Relaxed structures from a DFT study of interstitial H near the interface of amorphous HfO2 on amorphous InGaZnO4

They can include metastable forms and reference structures, such as a clean host or a free molecule. Learned potentials proposed many of the starting structures, and made any amorphous part.

A periodic cell (Ga40HHf80In40O320Zn40, charge +1), relaxed in HSE06:
521
Lattice="11 11 0 -11 11 0 0 0 26.3517" pbc="T T T"
O -4.942 8.427 0.107
O 6.049 8.423 0.115
O -3.094 12.079 0.055
O 7.881 12.075 0.064
In -9.291 9.331 0.235
In 1.708 9.328 0.243
O 4.357 5.741 0.432
O 4.371 16.745 0.417
O -5.813 11.107 0.48
O 5.189 11.088 0.476
Ga 0.869 4.338 0.72
O -7.57 8.302 0.653
O 3.423 8.295 0.667
Ga 0.844 15.351 0.678
In -1.45 2.145 0.895
O -0.604 5.622 0.883
In -1.415 13.118 0.903
O -0.627 16.615 0.862
Zn -5.789 13.043 1.003
Zn 5.24 13.025 0.988
O 0.175 7.986 1.129
O 0.179 18.98 1.115
O -3.327 9.796 1.512
O 7.667 9.794 1.519
Zn -4.03 7.505 1.595
Zn 6.961 7.489 1.585
O -3.806 5.437 1.674
O -3.821 16.424 1.667
In -6.16 9.579 1.806
In 4.83 9.575 1.819
In -1.3 9.535 1.886
O -10.266 10.298 1.855
O 0.735 10.301 1.863
In -9.124 12.04 1.913
In 1.887 12.033 1.903
O 1.836 16.391 1.922
In -1.302 20.527 1.864
O 0.762 2.847 1.995
O 1.837 5.376 1.984
Zn -3.737 11.612 2.039
O 0.753 13.836 1.951
Zn 7.271 11.601 2.07
Ga -1.992 5.521 2.207
In 3.623 6.617 2.191
O 3.647 13.143 2.179
O -7.367 13.153 2.21
Ga -2.009 16.515 2.203
In 3.629 17.644 2.162
O -2.233 7.452 2.347
O -2.237 18.446 2.319
O -4.409 13.428 2.377
O 6.593 13.422 2.386
Ga 0.635 17.766 2.445
Ga 0.638 6.771 2.462
O -1.769 3.685 2.632
O -1.773 14.671 2.611
O -1.757 11.895 2.681
O 9.24 11.912 2.678
O -5.647 7.767 2.782
O 5.34 7.755 2.778
O -7.799 10.441 2.821
O 3.2 10.452 2.84
Zn 2.914 14.796 2.763
Zn 2.939 3.786 2.9
Zn -4.828 15.23 2.879
Zn 6.188 15.229 2.859
O 1.97 7.834 3.113
O 1.968 18.826 3.098
O 5.853 10.85 3.401
O -5.144 10.855 3.386
O 4.482 15.901 3.373
O 4.493 4.903 3.465
O -0.544 5.933 3.64
Ga -9.372 9.614 3.563
Ga 1.623 9.621 3.574
O -0.544 16.924 3.616
Zn -6.769 11.932 3.703
Zn 4.244 11.958 3.703
In 0.094 3.852 3.79
Zn -2.867 13.462 3.821
Zn 8.147 13.465 3.837
In 0.078 14.836 3.758
O -0.721 20.29 3.926
O -0.712 9.303 3.952
O -9.785 11.591 4.1
O 1.211 11.604 4.106
In -1.9 7.594 4.533
O 1.983 14.992 4.476
O -3.358 16.98 4.536
In -1.907 18.592 4.514
O 1.983 4.013 4.589
O -3.383 6.007 4.607
In -0.814 11.384 4.607
In 10.184 11.366 4.591
In 5.774 7.176 4.736
In -5.21 7.214 4.764
Ga -4.163 10.385 4.834
Ga 6.831 10.371 4.852
O 3.686 17.882 4.903
O 3.664 6.842 4.951
O 7.262 8.637 4.991
O -3.72 8.66 4.993
O -4.225 14.251 5.049
O 6.785 14.259 5.058
O -0.79 2.633 5.19
O -0.812 13.651 5.186
O 8.174 11.646 5.253
O -2.827 11.653 5.253
O -8.955 9.412 5.425
O 2.028 9.422 5.441
O -7.263 12.679 5.404
O 3.752 12.711 5.408
In 3.623 15.87 5.361
In 3.619 4.844 5.544
Ga -3.793 4.802 5.934
Ga -3.764 15.803 5.888
Ga -8.004 8.018 6.128
Ga 2.988 8.018 6.136
In -8.983 11.596 6.085
In 2.029 11.612 6.076
Zn -5.57 13.137 6.061
Zn 5.448 13.149 6.081
O -5.46 5.55 6.304
O -5.038 11.053 6.33
O 5.97 11.079 6.339
O -5.382 16.609 6.304
O -1.103 7.495 6.483
O -0.031 10.783 6.536
O -1.101 18.487 6.465
O -0.044 21.729 6.494
O 4.734 8.467 6.73
O -6.257 8.409 6.765
Zn 0.37 8.792 6.753
Zn 0.37 19.777 6.752
Ga -0.354 3.027 6.935
Ga -0.381 14.047 6.933
Ga -3.276 11.947 7.085
Ga 7.745 11.957 7.093
H 2.502 14.571 7.165
O 3.008 15.385 7.307
O 0.048 4.747 7.429
O -2.724 4.895 7.447
O 1.807 7.427 7.395
O -2.702 15.873 7.399
O 1.828 18.411 7.387
Ga -6.13 10.102 7.471
Ga 4.864 10.135 7.472
O 1.126 13.057 7.497
O 0.021 15.758 7.463
O 1.007 1.901 7.596
O 3.276 4.503 7.561
Ga -1.26 6.068 7.587
Ga -1.286 17.086 7.595
Zn 5.544 6.957 7.728
O -7.874 10.666 7.69
O 3.119 10.7 7.706
O -4.528 13.216 7.705
O 6.489 13.228 7.732
O -1.794 2.153 7.769
Zn -5.557 6.833 7.781
O -1.786 13.126 7.776
Zn 1.727 5.601 8.08
O -2.586 10.555 8.079
O 8.45 10.579 8.09
Zn 1.676 16.639 8.155
In 10.394 11.362 8.429
In -0.669 11.325 8.458
O -3.928 7.255 8.725
O 7.182 7.265 8.696
O 0.56 9.505 8.834
O 0.583 20.504 8.83
In -3.214 14.438 8.919
In -3.166 3.415 8.964
O -5.28 10.389 9.047
O 5.736 10.376 9.041
Zn 2.025 2.234 9.162
Ga 4.186 4.524 9.247
Ga 2.346 9.95 9.237
Ga -8.636 9.962 9.245
Zn 1.991 13.174 9.176
O 4.5 6.422 9.26
O -0.787 6.646 9.334
In -3.487 9.159 9.266
In 7.546 9.177 9.27
O 4.433 17.235 9.314
O -0.771 17.659 9.342
Zn -5.518 12.371 9.437
Zn 5.54 12.363 9.44
O -7.073 13.673 9.545
O 3.924 13.656 9.477
Ga 4.233 15.438 9.876
O -7.37 8.85 9.983
O 3.609 8.882 10.007
O -4.912 15.462 9.996
O 2.385 5.382 10.104
Ga -0.13 8.296 10.065
O 2.264 16.409 10.125
Ga -0.127 19.322 10.072
O 6.163 15.457 10.21
O -8.838 11.433 10.276
O 2.106 11.425 10.263
O -3.843 12.942 10.281
O 7.201 12.921 10.308
O -0.881 0.882 10.389
O -0.943 11.91 10.402
Ga 3.141 7.114 10.543
O -1.97 3.938 10.635
In -4.667 6.61 10.612
In 6.312 6.578 10.55
O -1.752 9.01 10.587
O -2.003 14.945 10.578
Ga 3.105 18.122 10.566
O -1.746 20.009 10.61
Ga -1.383 5.671 10.802
Ga -1.399 16.668 10.784
O 1.361 2.733 10.946
O 1.425 13.718 10.965
O 1.368 7.891 11.069
O 6.469 8.747 11.083
O -4.537 8.775 11.099
Ga -6.113 9.826 11.097
Ga 4.907 9.811 11.087
O 1.369 18.909 11.076
O 5.019 11.644 11.262
O -5.975 11.653 11.296
In -2.725 11.641 11.365
In 8.375 11.661 11.391
In 3.367 12.777 11.544
Ga 1.696 4.393 11.628
O -2.812 6.44 11.636
Zn -10.339 11.593 11.565
Zn 0.607 11.6 11.552
In -7.623 12.835 11.569
Ga 1.659 15.393 11.639
O -2.843 17.409 11.621
Zn -4.294 14.333 11.683
Zn 6.841 14.349 11.777
O 3.672 15.014 11.815
O 0.005 5.213 11.911
O -6.477 6.739 11.87
O 4.527 6.721 11.867
O -0.056 16.142 11.927
O 3.472 3.907 12.162
In -1.106 3.247 12.51
In -1.24 14.217 12.464
In -2.422 19.437 12.549
In -2.388 8.453 12.558
O 0.273 9.952 12.566
O 0.264 20.939 12.573
O -6.779 9.413 12.785
O 4.24 9.421 12.781
Ga 4.442 5.221 12.895
O -3.103 13.155 12.883
O 7.958 13.163 12.917
Ga 4.482 16.243 12.912
Ga 1.051 8.326 12.959
O -2.924 10.5 13.02
O 8.09 10.498 13.026
Ga 1.039 19.326 12.969
O -4.838 15.515 13.139
O -0.22 1.549 13.193
O -0.189 12.617 13.176
O 6.187 15.545 13.219
O -8.371 12.013 13.312
O 2.694 12.05 13.338
O -0.613 18.456 13.347
O -0.608 7.489 13.365
O 2.005 17.71 13.436
O 2.006 6.7 13.451
Zn -5.453 8.328 13.525
Zn 5.529 8.272 13.501
O 1.376 14.965 13.54
O 1.138 3.902 13.594
Zn -3.259 16.783 13.704
Zn -3.238 5.822 13.768
O 7.226 7.626 13.833
O -3.765 7.656 13.834
O -1.616 4.621 14.003
Zn 10.279 10.723 13.971
Zn -0.676 10.754 13.974
O -1.588 15.587 13.994
Hf 0.231 5.729 14.139
Zn -7.744 10.326 14.148
Hf 0.231 16.717 14.119
Zn 3.293 10.322 14.161
Hf 1.435 2.111 14.478
Hf 1.463 13.157 14.455
Hf -3.569 11.964 14.644
O 4.256 5.524 14.719
O 1.851 8.867 14.728
Hf 7.435 11.972 14.651
O 4.21 16.478 14.714
O 1.838 19.858 14.742
O -5.336 13.257 15.093
O 5.67 13.269 15.096
Hf 2.988 7.151 15.267
O -6.281 8.189 15.333
O 4.714 8.221 15.326
Hf 2.977 18.149 15.265
O -2.003 10.908 15.382
O 8.973 10.893 15.406
Hf -5.338 15.237 15.409
Hf 5.667 15.243 15.424
O -10.326 11.318 15.519
O 0.695 11.341 15.501
O -3.651 16.177 15.633
O -3.66 5.213 15.71
O -4.898 10.821 15.72
O 6.093 10.836 15.727
O -2.544 13.364 15.707
O 8.448 13.365 15.732
O 1.646 5.675 15.823
O -8.115 13.619 15.844
O 1.64 16.673 15.815
O 0.109 2.793 15.942
O -0.797 6.018 15.919
O 2.897 13.628 15.85
O 0.122 13.83 15.892
O -0.796 17.016 15.895
O -7.644 10.736 16.051
O 3.355 10.742 16.061
Hf -1.811 4.278 16.214
Hf -1.818 15.282 16.191
Hf -6.474 12.259 16.535
Hf 4.53 12.265 16.538
Hf -0.986 1.164 16.589
Hf -0.966 12.186 16.566
Hf -9.69 9.736 16.726
Hf 1.316 9.747 16.714
Hf -5.156 9.032 16.79
Hf 5.842 9.041 16.786
O -3.482 8.046 16.939
O 7.514 8.047 16.942
O 2.402 7.868 17.129
O -0.188 8.266 17.132
O 2.399 18.86 17.132
O -0.197 19.261 17.132
O -5.599 15.3 17.343
Hf 0.601 6.417 17.448
O 5.381 15.294 17.355
Hf 0.591 17.411 17.438
Hf 1.767 3.355 17.482
Hf 1.774 14.361 17.478
O -0.119 15.339 17.646
O -0.116 4.34 17.657
O -0.508 10.617 17.792
O 10.493 10.604 17.819
O -5.9 7.412 17.923
O 5.092 7.417 17.916
O -2.685 4.613 17.979
O -5.144 12.475 18.04
O 5.853 12.477 18.046
O -2.696 15.642 17.95
Hf -1.952 8.757 18.136
Hf -1.957 19.758 18.143
Hf -4.245 6.107 18.165
Hf -4.258 17.119 18.18
O -1.659 1.971 18.312
O -1.662 12.986 18.283
O -7.522 13.285 18.255
O 3.474 13.29 18.265
O -8.735 10.267 18.351
O 2.258 10.265 18.351
O 2.104 5.152 18.548
O -5.895 9.928 18.517
O 5.103 9.93 18.517
O -3.036 10.403 18.549
O 2.099 16.157 18.544
O 7.963 10.403 18.56
O 1.034 12.97 18.619
O 1.042 1.985 18.659
Hf -7.451 8.505 19.021
Hf 3.544 8.509 19.017
O -2.863 7.188 19.205
Hf -5.781 14.216 19.157
Hf 5.218 14.216 19.163
O -2.878 18.2 19.217
Hf -1.163 3.762 19.313
O -0.408 6.139 19.322
Hf -1.176 14.777 19.297
O -0.413 17.143 19.315
Hf -1.319 11.41 19.628
O -5.15 5.29 19.711
O 1.668 7.775 19.683
Hf -4.681 11.256 19.744
Hf 9.679 11.4 19.654
Hf -8.435 11.845 19.685
Hf 2.557 11.845 19.68
O -5.163 16.297 19.714
O 1.671 18.779 19.689
Hf 6.314 11.256 19.751
O -1.008 9.003 19.955
O -1.012 19.989 19.968
O -4.16 13.513 20.171
O 6.837 13.501 20.177
Hf 1.38 5.772 20.371
O -6.437 12.278 20.366
O 4.555 12.276 20.371
Hf 1.375 16.775 20.367
O -2.367 15.776 20.529
O -2.352 4.762 20.551
O -7.995 9.928 20.614
O 2.995 9.928 20.611
O -10.463 11.174 20.614
O 0.531 11.182 20.603
O 0.428 4.036 20.724
O -6.735 7.6 20.662
O 4.258 7.601 20.66
O -1.285 13.192 20.73
O 0.418 15.038 20.709
O -1.28 2.183 20.759
O -6.826 14.83 20.794
O 4.173 14.833 20.797
Hf -1.74 6.67 20.918
O -2.885 11.171 20.909
O 8.106 11.171 20.921
Hf -1.745 17.682 20.917
Hf 0.802 9.132 21.03
Hf 0.804 20.129 21.037
O -5.005 9.927 21.436
O 5.987 9.926 21.44
O -8.719 13 21.384
O 2.27 13.008 21.374
Hf 4.665 5.724 21.599
Hf 4.67 16.724 21.595
Hf -3.489 3.556 21.743
O 0.163 7.034 21.739
Hf -3.48 14.564 21.738
O 0.162 18.034 21.74
Hf 0.393 2.234 21.873
O -3.077 7.83 21.859
Hf 0.379 13.238 21.863
O -3.078 18.834 21.872
O 2.542 5.933 21.982
O 2.543 16.932 21.976
Hf 4.185 9.226 22.25
O -4.49 5.223 22.289
Hf -6.808 9.233 22.252
Hf -6.872 13.336 22.323
Hf 4.12 13.332 22.32
O -4.496 16.221 22.29
Hf -3.092 9.78 22.378
Hf 7.898 9.784 22.394
O 2.079 8.691 22.596
O -0.921 9.559 22.565
O 2.085 19.689 22.598
O -0.932 20.565 22.573
O -6.951 11.233 22.843
O 4.033 11.228 22.841
O -2.057 16.635 22.846
O -2.047 5.648 22.864
O -4.834 13.437 22.887
O 6.152 13.433 22.887
O -5.909 7.398 23.087
O 5.085 7.393 23.086
O -2.299 2.907 23.244
O 4.143 4.288 23.212
O -2.27 13.886 23.214
O 4.145 15.29 23.211
Hf 1.534 6.968 23.442
O 0.603 11.822 23.446
Hf 1.537 17.965 23.439
O 0.606 0.821 23.457
O 0.395 3.39 23.527
O 0.407 14.395 23.514
Hf -3.748 6.738 23.558
Hf -3.762 17.738 23.56
O -2.486 11.123 24.005
O 8.505 11.127 24.015
O -3.747 8.778 24.103
O 7.234 8.78 24.111
Hf -1.309 4.42 24.335
O -7.75 13.114 24.296
O 3.25 13.112 24.295
Hf -1.313 15.421 24.315
Hf -0.599 10.417 24.364
Hf 10.391 10.425 24.371
O -7.028 9.279 24.496
O 3.965 9.271 24.497
O 0.096 6.027 24.585
O -4.876 11.325 24.587
O 6.114 11.327 24.584
Hf -3.664 12.991 24.554
Hf 7.312 13.001 24.573
O 0.096 17.025 24.58
O 2.953 6.353 24.693
O 2.96 17.355 24.688
O -5.106 5.862 24.881
O 0.621 8.637 24.89
Hf -6.873 11.248 24.87
Hf 4.12 11.239 24.866
O -5.12 16.864 24.89
O 0.616 19.641 24.886
Hf 1.198 2.067 25.003
Hf 1.199 13.068 24.988
Hf 3.985 4.372 25.175
Hf 3.991 15.373 25.17
O -2.51 17.381 25.236
O -2.506 6.368 25.257
Hf -6.415 7.438 25.304
Hf 4.575 7.436 25.318
O -2.796 14.637 25.527
O -2.769 3.618 25.585
O 5.553 14.098 25.743
Hf -0.84 7.284 25.847
Hf -3.712 10.031 25.777
Hf 7.272 10.035 25.787
O -5.463 14.101 25.756
Hf -0.847 18.285 25.837
O -0.206 0.811 25.923
O -0.27 3.344 25.937
O -1.694 9.251 25.874
O -0.191 11.799 25.916
O -0.289 14.333 25.913
O -1.701 20.254 25.88
O 2.248 3.697 26.003
O 2.241 14.705 25.986
O -8.623 11.381 26.121
O 2.38 11.374 26.121
Zn -4.15 4.832 26.223
Zn -4.176 15.807 26.226
